Relaxed structures from a DFT study of Zn on Ge's site at the 30° Shockley partial in Ge (Fd-3m)

They can include metastable forms and reference structures, such as a clean host or a free molecule. Learned potentials proposed many of the starting structures, and made any amorphous part.

The defect in the dipole's cell (Ge575Zn), relaxed in r2SCAN:
576
Lattice="21.4749 -19.7064 0.976 20.3655 19.7064 -0.8394 0 0 16.0607" pbc="T T T"
Ge 12.512 9.435 -0.347
Ge 28.772 10.251 -0.278
Ge 17.222 6.149 -0.169
Ge 26.496 6.959 -0.189
Ge 19.522 9.422 -0.158
Ge 26.471 9.41 -0.2
Ge 21.843 10.236 -0.152
Ge 14.849 10.253 -0.226
Ge 14.863 12.729 -0.21
Ge 21.943 2.859 -0.056
Ge 17.278 3.688 -0.097
Ge 24.248 3.683 -0.082
Ge 24.189 6.138 -0.139
Ge 19.545 6.961 -0.141
Ge 21.85 12.697 -0.121
Ge 17.207 13.531 -0.137
Ge 24.167 13.514 -0.147
Ge 17.27 15.999 -0.052
Ge 24.207 15.973 -0.078
Ge 19.614 16.807 -0.028
Ge 19.746 -0.416 0.085
Ge 15.198 0.406 0.072
Ge 22.047 0.402 0.062
Ge 12.933 -0.427 0.153
Ge 12.97 -2.9 0.288
Ge 26.89 -2.872 0.26
Ge 31.705 -3.555 0.409
Ge 10.748 -6.303 0.462
Ge 31.634 -6.047 0.503
Ge 10.74 -3.895 0.459
Ge 8.41 -7.023 0.584
Ge 6.143 -2.893 0.701
Zn 33.993 -2.83 0.835
Ge 6.204 -0.408 0.876
Ge 3.947 0.43 0.976
Ge 41.289 -0.426 1.113
Ge 39 0.408 1.177
Ge 4.234 2.888 1.205
Ge 6.603 3.692 1.281
Ge 34.272 -0.471 1.448
Ge 6.65 6.16 1.367
Ge 34.564 3.758 1.511
Ge 34.587 6.2 1.554
Ge 8.998 6.949 1.576
Ge 11.347 10.296 1.626
Ge 32.256 2.991 1.733
Ge 13.709 6.143 1.739
Ge 29.96 7.007 1.679
Ge 29.944 9.447 1.698
Ge 9.599 -0.652 1.794
Ge 11.433 2.814 1.75
Ge 13.753 3.675 1.828
Ge 27.668 6.149 1.806
Ge 16.038 6.964 1.82
Ge 16.024 9.433 1.794
Ge 18.354 10.244 1.844
Ge 25.314 10.227 1.817
Ge 25.312 12.678 1.841
Ge 18.458 2.864 1.934
Ge 25.421 2.861 1.926
Ge 20.772 3.68 1.939
Ge 27.716 3.694 1.862
Ge 20.712 6.138 1.877
Ge 23.026 6.954 1.868
Ge 23.001 9.411 1.853
Ge 18.368 12.709 1.872
Ge 20.697 13.521 1.895
Ge 30.116 -0.406 2.026
Ge 25.558 0.404 2.017
Ge 20.754 15.982 1.973
Ge 23.076 16.808 1.953
Ge 16.285 -0.418 2.133
Ge 23.255 -0.419 2.059
Ge 11.748 0.386 2.133
Ge 18.587 0.407 2.09
Ge 18.766 -16.822 2.204
Ge 21.085 -15.989 2.178
Ge 21.068 -3.69 2.208
Ge 16.422 -2.877 2.226
Ge 23.381 -2.875 2.211
Ge 21.142 -13.528 2.255
Ge 16.527 -12.691 2.317
Ge 23.466 -12.709 2.266
Ge 16.528 -10.237 2.34
Ge 23.484 -10.246 2.298
Ge 18.839 -9.421 2.298
Ge 25.812 -9.432 2.341
Ge 18.815 -6.964 2.282
Ge 25.803 -6.967 2.32
Ge 21.129 -6.149 2.269
Ge 14.128 -3.71 2.293
Ge 28.08 -3.676 2.32
Ge 30.405 -2.849 2.341
Ge 14.174 -6.167 2.35
Ge 28.13 -6.144 2.392
Ge 9.582 -3.009 2.433
Ge 32.265 0.638 2.387
Ge 30.497 -10.269 2.501
Ge 11.897 -9.464 2.462
Ge 11.882 -7.023 2.482
Ge 32.844 -6.916 2.535
Ge 7.255 -6.217 2.611
Ge 7.277 -3.778 2.654
Ge 35.188 -6.101 2.757
Ge 35.234 -3.609 2.804
Ge 7.578 0.378 2.801
Ge 37.599 -2.899 2.957
Ge 2.832 -0.425 2.977
Ge 0.547 0.417 3.039
Ge 37.883 -0.436 3.186
Ge 35.629 0.433 3.293
Ge 7.801 2.827 3.27
Ge 35.707 2.905 3.481
Ge 10.176 6.087 3.619
Ge 33.431 7.007 3.579
Ge 10.172 3.589 3.684
Ge 31.102 3.882 3.705
Ge 31.093 6.289 3.702
Ge 12.509 6.948 3.718
Ge 12.511 9.436 3.663
Ge 28.789 10.235 3.736
Ge 17.215 6.144 3.845
Ge 26.508 6.964 3.822
Ge 26.478 9.416 3.813
Ge 14.848 10.252 3.787
Ge 14.863 12.732 3.8
Ge 14.947 2.857 3.88
Ge 28.873 2.882 3.869
Ge 17.271 3.68 3.919
Ge 24.256 3.68 3.93
Ge 24.2 6.137 3.873
Ge 19.539 6.958 3.874
Ge 19.522 9.42 3.854
Ge 21.844 10.236 3.862
Ge 21.858 12.697 3.89
Ge 17.206 13.526 3.883
Ge 24.178 13.515 3.866
Ge 24.228 15.976 3.931
Ge 28.912 0.409 3.994
Ge 21.951 2.861 3.957
Ge 17.283 15.99 3.982
Ge 19.615 16.809 4.002
Ge 19.795 -0.414 4.087
Ge 26.644 -0.419 4.079
Ge 15.073 0.402 4.12
Ge 22.095 0.404 4.063
Ge 22.222 -16.817 4.178
Ge 17.64 -15.974 4.235
Ge 24.561 -15.986 4.197
Ge 17.594 -3.695 4.233
Ge 24.554 -3.696 4.247
Ge 19.897 -2.872 4.205
Ge 12.765 -0.453 4.231
Ge 17.679 -13.518 4.306
Ge 24.623 -13.524 4.278
Ge 19.992 -12.7 4.272
Ge 26.962 -12.711 4.34
Ge 19.998 -10.241 4.303
Ge 22.317 -9.426 4.302
Ge 15.346 -6.973 4.346
Ge 22.296 -6.967 4.287
Ge 17.653 -6.152 4.291
Ge 24.617 -6.155 4.311
Ge 12.971 -2.902 4.309
Ge 26.867 -2.869 4.281
Ge 13.069 -10.266 4.44
Ge 26.991 -10.24 4.363
Ge 15.369 -9.425 4.357
Ge 29.342 -6.939 4.427
Ge 31.699 -3.585 4.437
Ge 29.329 -9.424 4.481
Ge 10.701 -6.174 4.486
Ge 31.681 -6.08 4.516
Ge 10.683 -3.71 4.49
Ge 8.407 -7.023 4.6
Ge 6.187 -2.924 4.706
Ge 6.402 -0.457 4.822
Ge 34.106 -2.86 4.852
Ge 4.1 0.41 4.94
Ge 32.308 0.639 4.95
Ge 41.231 -0.425 5.174
Ge 38.942 0.417 5.25
Ge 4.257 2.879 5.209
Ge 34.449 -0.425 5.274
Ge 6.617 3.683 5.276
Ge 6.659 6.153 5.371
Ge 34.584 3.783 5.499
Ge 32.29 2.99 5.618
Ge 34.593 6.217 5.567
Ge 9.004 6.945 5.586
Ge 11.347 10.28 5.646
Ge 29.954 7.015 5.747
Ge 29.943 9.452 5.742
Ge 11.402 2.796 5.78
Ge 13.736 3.656 5.848
Ge 13.698 6.13 5.758
Ge 27.661 6.154 5.83
Ge 16.031 6.952 5.835
Ge 16.023 9.423 5.806
Ge 25.313 10.222 5.832
Ge 30.261 -0.371 5.931
Ge 18.463 2.863 5.945
Ge 27.708 3.7 5.871
Ge 20.715 6.139 5.888
Ge 23.029 6.953 5.878
Ge 23.001 9.408 5.865
Ge 18.355 10.234 5.858
Ge 18.376 12.699 5.886
Ge 25.309 12.673 5.861
Ge 20.704 13.517 5.905
Ge 25.415 2.865 5.95
Ge 20.774 3.68 5.951
Ge 20.77 15.978 5.987
Ge 23.093 16.809 5.961
Ge 16.323 -0.42 6.098
Ge 23.225 -0.419 6.108
Ge 18.614 0.407 6.071
Ge 25.517 0.409 6.082
Ge 18.759 -16.816 6.23
Ge 21.082 -15.984 6.201
Ge 21.062 -3.69 6.229
Ge 16.425 -2.878 6.232
Ge 23.372 -2.875 6.232
Ge 21.139 -13.524 6.274
Ge 16.534 -12.684 6.327
Ge 23.464 -12.701 6.286
Ge 23.486 -10.238 6.314
Ge 18.84 -9.419 6.315
Ge 18.813 -6.963 6.303
Ge 25.811 -6.957 6.333
Ge 21.126 -6.148 6.288
Ge 14.133 -3.714 6.313
Ge 28.107 -3.66 6.32
Ge 11.574 0.359 6.256
Ge 16.53 -10.233 6.356
Ge 25.817 -9.423 6.359
Ge 11.886 -7.028 6.446
Ge 14.179 -6.17 6.358
Ge 28.144 -6.132 6.405
Ge 30.447 -2.81 6.374
Ge 30.496 -10.274 6.517
Ge 11.897 -9.466 6.451
Ge 32.837 -6.938 6.573
Ge 7.249 -6.224 6.632
Ge 9.551 -2.999 6.581
Ge 7.257 -3.786 6.701
Ge 35.184 -6.151 6.788
Ge 35.221 -3.677 6.903
Ge 2.903 -0.423 6.934
Ge 7.393 0.416 6.925
Ge 37.584 -2.886 6.968
Ge 0.616 0.418 7.012
Ge 37.741 -0.415 7.245
Ge 9.529 -0.646 7.256
Ge 7.765 2.849 7.304
Ge 35.435 0.444 7.377
Ge 35.656 2.911 7.494
Ge 10.166 6.089 7.639
Ge 33.432 7.011 7.596
Ge 10.154 3.595 7.705
Ge 31.158 3.699 7.705
Ge 31.138 6.161 7.709
Ge 12.505 6.943 7.736
Ge 12.512 9.428 7.683
Ge 26.495 6.96 7.841
Ge 26.472 9.411 7.831
Ge 14.853 10.237 7.801
Ge 28.772 10.252 7.754
Ge 14.876 12.71 7.824
Ge 14.962 2.856 7.892
Ge 28.869 2.887 7.877
Ge 17.279 3.683 7.93
Ge 24.246 3.684 7.948
Ge 17.224 6.143 7.857
Ge 24.188 6.139 7.891
Ge 19.545 6.958 7.888
Ge 19.525 9.419 7.871
Ge 21.845 10.233 7.876
Ge 21.854 12.693 7.908
Ge 17.217 13.519 7.894
Ge 24.17 13.513 7.881
Ge 29.074 0.439 7.954
Ge 21.942 2.861 7.974
Ge 17.281 15.983 7.986
Ge 24.215 15.971 7.951
Ge 19.622 16.807 8.005
Ge 19.744 -0.415 8.115
Ge 26.765 -0.414 8.061
Ge 15.198 0.405 8.102
Ge 22.044 0.404 8.092
Ge 22.239 -16.816 8.188
Ge 24.575 -15.987 8.202
Ge 19.883 -2.872 8.221
Ge 12.933 -0.428 8.184
Ge 17.614 -15.986 8.256
Ge 17.665 -13.526 8.324
Ge 24.63 -13.526 8.286
Ge 19.982 -12.705 8.29
Ge 19.998 -10.245 8.318
Ge 22.317 -9.425 8.318
Ge 22.302 -6.964 8.3
Ge 17.64 -6.15 8.308
Ge 24.625 -6.149 8.325
Ge 17.582 -3.692 8.25
Ge 24.569 -3.688 8.254
Ge 12.97 -2.901 8.318
Ge 26.894 -2.867 8.29
Ge 26.969 -12.719 8.35
Ge 26.991 -10.247 8.377
Ge 15.362 -9.431 8.374
Ge 15.334 -6.978 8.364
Ge 29.332 -6.943 8.448
Ge 13.051 -10.248 8.458
Ge 29.328 -9.429 8.497
Ge 10.748 -6.303 8.493
Ge 31.668 -6.088 8.546
Ge 10.741 -3.896 8.49
Ge 31.665 -3.591 8.484
Ge 8.41 -7.023 8.615
Ge 6.149 -2.894 8.729
Ge 34.04 -2.839 8.906
Ge 6.206 -0.408 8.906
Ge 3.949 0.431 9.008
Ge 41.294 -0.425 9.143
Ge 39.007 0.413 9.212
Ge 4.235 2.888 9.236
Ge 6.603 3.691 9.311
Ge 34.264 -0.396 9.402
Ge 6.65 6.158 9.398
Ge 34.563 3.759 9.545
Ge 34.585 6.2 9.585
Ge 8.998 6.945 9.606
Ge 29.959 7.008 9.712
Ge 29.943 9.447 9.731
Ge 11.348 10.274 9.663
Ge 9.599 -0.653 9.825
Ge 11.433 2.812 9.781
Ge 32.258 2.987 9.761
Ge 13.71 6.14 9.771
Ge 27.666 6.151 9.838
Ge 16.041 6.954 9.846
Ge 16.03 9.417 9.821
Ge 25.313 10.227 9.847
Ge 13.753 3.673 9.859
Ge 27.713 3.696 9.893
Ge 20.711 6.139 9.908
Ge 23.025 6.955 9.899
Ge 23.001 9.411 9.884
Ge 18.357 10.237 9.873
Ge 18.376 12.701 9.908
Ge 25.313 12.678 9.872
Ge 20.702 13.518 9.922
Ge 25.552 0.407 10.048
Ge 18.457 2.864 9.965
Ge 25.418 2.864 9.956
Ge 20.77 3.68 9.97
Ge 20.767 15.978 10.002
Ge 23.085 16.807 9.979
Ge 23.251 -0.418 10.088
Ge 30.09 -0.402 10.052
Ge 18.586 0.408 10.121
Ge 18.765 -16.82 10.237
Ge 21.086 -15.988 10.209
Ge 21.063 -3.69 10.235
Ge 23.374 -2.874 10.236
Ge 16.285 -0.418 10.164
Ge 11.748 0.385 10.164
Ge 21.141 -13.528 10.286
Ge 16.526 -12.693 10.347
Ge 23.466 -12.709 10.297
Ge 23.484 -10.246 10.328
Ge 18.838 -9.422 10.328
Ge 18.814 -6.966 10.312
Ge 25.801 -6.967 10.35
Ge 21.126 -6.149 10.298
Ge 14.127 -3.71 10.325
Ge 28.084 -3.68 10.344
Ge 16.42 -2.876 10.257
Ge 16.527 -10.24 10.371
Ge 25.813 -9.432 10.373
Ge 14.173 -6.167 10.382
Ge 28.13 -6.146 10.43
Ge 30.409 -2.829 10.428
Ge 32.241 0.63 10.407
Ge 30.494 -10.275 10.536
Ge 11.897 -9.463 10.496
Ge 11.882 -7.023 10.514
Ge 9.584 -3.009 10.464
Ge 32.841 -6.945 10.595
Ge 7.255 -6.217 10.641
Ge 7.279 -3.778 10.685
Ge 35.193 -6.165 10.798
Ge 7.579 0.378 10.832
Ge 35.23 -3.695 10.9
Ge 37.604 -2.904 10.978
Ge 2.833 -0.426 11.007
Ge 0.546 0.415 11.073
Ge 37.889 -0.445 11.213
Ge 35.628 0.381 11.34
Ge 7.801 2.826 11.3
Ge 35.697 2.87 11.5
Ge 33.431 7.002 11.612
Ge 10.172 3.587 11.714
Ge 31.102 3.871 11.736
Ge 10.175 6.084 11.651
Ge 31.094 6.28 11.732
Ge 12.509 6.943 11.75
Ge 12.512 9.428 11.703
Ge 26.477 9.417 11.845
Ge 14.855 10.232 11.811
Ge 28.788 10.237 11.767
Ge 14.874 12.697 11.842
Ge 14.948 2.857 11.912
Ge 28.869 2.881 11.899
Ge 17.215 6.143 11.878
Ge 24.199 6.138 11.904
Ge 19.539 6.958 11.906
Ge 26.506 6.965 11.854
Ge 19.522 9.42 11.888
Ge 21.843 10.236 11.893
Ge 21.858 12.697 11.923
Ge 17.21 13.519 11.912
Ge 24.178 13.515 11.896
Ge 28.906 0.411 12.034
Ge 21.951 2.862 11.988
Ge 17.271 3.681 11.951
Ge 24.255 3.681 11.962
Ge 17.284 15.983 12.011
Ge 24.229 15.975 11.962
Ge 19.616 16.804 12.017
Ge 19.794 -0.413 12.118
Ge 26.638 -0.419 12.107
Ge 22.095 0.405 12.095
Ge 22.221 -16.819 12.21
Ge 24.559 -15.987 12.227
Ge 19.897 -2.872 12.234
Ge 15.073 0.403 12.152
Ge 17.631 -15.99 12.269
Ge 17.672 -13.53 12.336
Ge 24.622 -13.525 12.308
Ge 19.986 -12.707 12.303
Ge 19.995 -10.246 12.332
Ge 22.313 -9.429 12.332
Ge 22.293 -6.969 12.315
Ge 17.652 -6.152 12.321
Ge 24.613 -6.157 12.341
Ge 17.594 -3.695 12.264
Ge 24.548 -3.698 12.265
Ge 12.971 -2.902 12.341
Ge 26.858 -2.87 12.304
Ge 12.765 -0.453 12.263
Ge 26.96 -12.713 12.371
Ge 26.988 -10.243 12.395
Ge 15.368 -9.427 12.388
Ge 15.346 -6.974 12.377
Ge 13.069 -10.27 12.472
Ge 29.326 -9.429 12.515
Ge 29.337 -6.945 12.465
Ge 10.7 -6.173 12.518
Ge 10.683 -3.71 12.523
Ge 31.686 -3.596 12.51
Ge 8.406 -7.022 12.632
Ge 31.676 -6.091 12.566
Ge 6.188 -2.924 12.736
Ge 34.091 -2.894 12.922
Ge 6.401 -0.457 12.853
Ge 4.099 0.409 12.971
Ge 32.31 0.607 12.979
Ge 41.223 -0.429 13.203
Ge 4.256 2.877 13.239
Ge 34.45 -0.456 13.329
Ge 38.933 0.404 13.291
Ge 6.616 3.681 13.306
Ge 6.658 6.151 13.402
Ge 34.585 3.756 13.528
Ge 32.289 2.966 13.646
Ge 34.593 6.198 13.596
Ge 9.002 6.944 13.616
Ge 11.344 10.286 13.678
Ge 11.402 2.797 13.811
Ge 13.698 6.13 13.791
Ge 29.955 7.012 13.776
Ge 16.021 9.425 13.841
Ge 29.943 9.45 13.771
Ge 13.736 3.657 13.88
Ge 27.709 3.699 13.904
Ge 20.714 6.14 13.92
Ge 27.662 6.153 13.859
Ge 16.031 6.956 13.869
Ge 23.028 6.954 13.91
Ge 22.999 9.41 13.897
Ge 18.353 10.237 13.89
Ge 25.312 10.224 13.863
Ge 18.373 12.702 13.922
Ge 25.307 12.674 13.893
Ge 20.702 13.519 13.936
Ge 30.252 -0.397 13.96
Ge 18.462 2.865 13.977
Ge 25.415 2.863 13.98
Ge 20.774 3.681 13.982
Ge 20.764 15.98 14.013
Ge 23.088 16.808 13.99
Ge 16.324 -0.419 14.129
Ge 23.228 -0.42 14.138
Ge 18.615 0.408 14.103
Ge 25.521 0.406 14.116
Ge 21.075 -15.989 14.232
Ge 18.753 -16.826 14.263
Ge 21.135 -13.528 14.304
Ge 23.459 -12.705 14.316
Ge 23.482 -10.243 14.344
Ge 18.839 -9.423 14.345
Ge 18.813 -6.966 14.332
Ge 21.126 -6.15 14.318
Ge 14.134 -3.713 14.344
Ge 21.064 -3.691 14.256
Ge 28.079 -3.668 14.335
Ge 16.427 -2.878 14.263
Ge 23.376 -2.876 14.259
Ge 11.573 0.36 14.287
Ge 16.531 -12.692 14.357
Ge 16.528 -10.239 14.385
Ge 25.811 -9.429 14.389
Ge 25.805 -6.963 14.362
Ge 14.179 -6.17 14.388
Ge 28.132 -6.138 14.439
Ge 30.402 -2.836 14.434
Ge 11.898 -9.467 14.481
Ge 11.887 -7.028 14.476
Ge 30.495 -10.276 14.551
Ge 32.841 -6.934 14.623
Ge 9.55 -2.998 14.613
Ge 7.247 -6.222 14.663
Ge 7.255 -3.785 14.734
Ge 35.195 -6.141 14.792
Ge 35.192 -3.691 14.995
Ge 37.557 -2.913 14.975
Ge 2.9 -0.423 14.964
Ge 0.611 0.414 15.04
Ge 7.392 0.417 14.956
Ge 9.528 -0.645 15.287
Ge 37.721 -0.437 15.276
Ge 7.765 2.85 15.334
Ge 35.413 0.414 15.46
Ge 35.659 2.893 15.527
Ge 33.435 7.004 15.623
Ge 10.153 3.597 15.736
Ge 31.16 3.693 15.734
Ge 10.166 6.092 15.67
Ge 31.141 6.157 15.735
Ge 12.504 6.948 15.767
Ge 14.962 2.857 15.923
Ge 28.871 2.882 15.907
Ge 29.088 0.435 15.993
Ge 26.775 -0.417 16.092
Ge 22.235 -16.82 16.217
Ge 24.571 -15.991 16.231
Ge 17.608 -15.989 16.287
Ge 24.626 -13.531 16.316
Ge 19.981 -12.707 16.32
Ge 19.997 -10.245 16.348
Ge 22.317 -9.427 16.349
Ge 22.301 -6.965 16.331
Ge 17.642 -6.151 16.338
Ge 17.585 -3.692 16.281
Ge 24.567 -3.689 16.285
Ge 19.889 -2.873 16.252
Ge 17.664 -13.526 16.355
Ge 26.964 -12.725 16.38
Ge 26.985 -10.256 16.406
Ge 15.363 -9.432 16.403
Ge 15.335 -6.978 16.394
Ge 24.624 -6.151 16.355
Ge 13.053 -10.252 16.486
Ge 29.316 -9.435 16.527
Ge 29.33 -6.957 16.474
